Relaxed surfaces of ScZn2Ge2 (P-3m1)

Miller indices refer to the conventional cell with roughly a = 4.0 Å, c = 6.5 Å. A slab's termination, or an adsorbate's site, needn't be the most stable one. Unless it was free, the lattice is the bulk crystal's, which may come from another functional.

A (0001) slab (4 Ge, 2 Sc and 4 Zn atoms), relaxed in RPBE:
10
Lattice="4.1848 0 0 -2.0924 3.6242 0 0 0 25.9686" pbc="T T F"
Zn 0 2.416 7.846
Ge 2.092 1.208 8.165
Sc 0 0 9.723
Ge 0 2.416 11.262
Zn 2.092 1.208 11.997
Zn 0 2.416 13.972
Ge 2.092 1.208 14.706
Sc 0 0 16.246
Ge 0 2.416 17.804
Zn 2.092 1.208 18.122

A (0001) slab with H added as an adsorbate (12 Ge, 1 H, 6 Sc and 12 Zn atoms), relaxed in RPBE with the first 15 atoms held:
31
Lattice="0 7.2484 0 -6.2773 3.6242 0 0 0 25.9686" pbc="T T F"
Zn -4.185 2.416 6.596
Zn 0 2.416 6.596
Zn -2.092 6.04 6.596
Ge -2.092 1.208 6.915
Ge -4.185 4.832 6.915
Ge 0 4.832 6.915
Sc 0 0 8.473
Sc -2.092 3.624 8.473
Sc -4.185 7.248 8.473
Ge -4.185 2.416 10.012
Ge 0 2.416 10.012
Ge -2.092 6.04 10.012
Zn -2.092 1.208 10.747
Zn -4.185 4.832 10.747
Zn 0 4.832 10.747
Zn -4.185 2.416 12.694
Zn 0 2.416 12.73
Zn -2.092 6.04 12.694
Ge -4.182 4.83 13.471
Ge 0 4.836 13.471
Ge -2.096 8.455 13.471
Sc -2.095 3.626 14.954
Sc -4.182 7.25 14.954
Sc 0 7.245 14.954
Ge -4.185 2.416 16.595
Zn -4.168 4.823 16.598
Zn 0 4.851 16.598
Ge -2.092 6.04 16.595
Zn -2.109 8.447 16.598
Ge 0 2.416 16.853
H 0 2.416 18.421

A (0001) slab with Cl added as an adsorbate (1 Cl, 12 Ge, 6 Sc and 12 Zn atoms), relaxed in RPBE with the first 15 atoms held:
31
Lattice="0 7.2484 0 -6.2773 3.6242 0 0 0 25.9686" pbc="T T F"
Zn -4.185 2.416 6.596
Zn 0 2.416 6.596
Zn -2.092 6.04 6.596
Ge -2.092 1.208 6.915
Ge -4.185 4.832 6.915
Ge 0 4.832 6.915
Sc 0 0 8.473
Sc -2.092 3.624 8.473
Sc -4.185 7.248 8.473
Ge -4.185 2.416 10.012
Ge 0 2.416 10.012
Ge -2.092 6.04 10.012
Zn -2.092 1.208 10.747
Zn -4.185 4.832 10.747
Zn 0 4.832 10.747
Zn -4.196 2.45 12.704
Zn -0.035 2.409 12.704
Zn -2.129 6.062 12.76
Ge -0.028 4.848 13.389
Ge -4.205 4.865 13.491
Ge -2.131 8.457 13.491
Sc -2.069 3.621 14.952
Sc -4.353 7.346 15.008
Sc -6.263 10.854 14.952
Ge -2.064 6.024 16.523
Ge -0.053 2.43 16.575
Ge -4.223 2.455 16.575
Zn -4.223 4.865 16.663
Zn -2.14 8.473 16.663
Zn -6.172 8.396 17.265
Cl -1.434 5.66 18.9

A (0001) slab with Cl added as an adsorbate (1 Cl, 12 Ge, 6 Sc and 12 Zn atoms), relaxed in RPBE with the first 15 atoms held:
31
Lattice="0 7.2484 0 -6.2773 3.6242 0 0 0 25.9686" pbc="T T F"
Zn -4.185 2.416 6.596
Zn 0 2.416 6.596
Zn -2.092 6.04 6.596
Ge -2.092 1.208 6.915
Ge -4.185 4.832 6.915
Ge 0 4.832 6.915
Sc 0 0 8.473
Sc -2.092 3.624 8.473
Sc -4.185 7.248 8.473
Ge -4.185 2.416 10.012
Ge 0 2.416 10.012
Ge -2.092 6.04 10.012
Zn -2.092 1.208 10.747
Zn -4.185 4.832 10.747
Zn 0 4.832 10.747
Zn -0.022 2.403 12.739
Zn -2.115 6.028 12.696
Zn -4.207 9.652 12.696
Ge -4.207 4.819 13.475
Ge -0.022 4.82 13.475
Ge -2.115 8.443 13.474
Sc -2.127 3.619 14.951
Sc -4.192 7.244 14.952
Sc -0.022 7.221 14.951
Zn -4.189 4.809 16.599
Zn -0.022 4.84 16.599
Ge -2.114 6.028 16.574
Zn -2.133 8.433 16.606
Ge -4.207 9.652 16.574
Ge -0.022 2.403 16.836
Cl -0.023 2.403 19.101
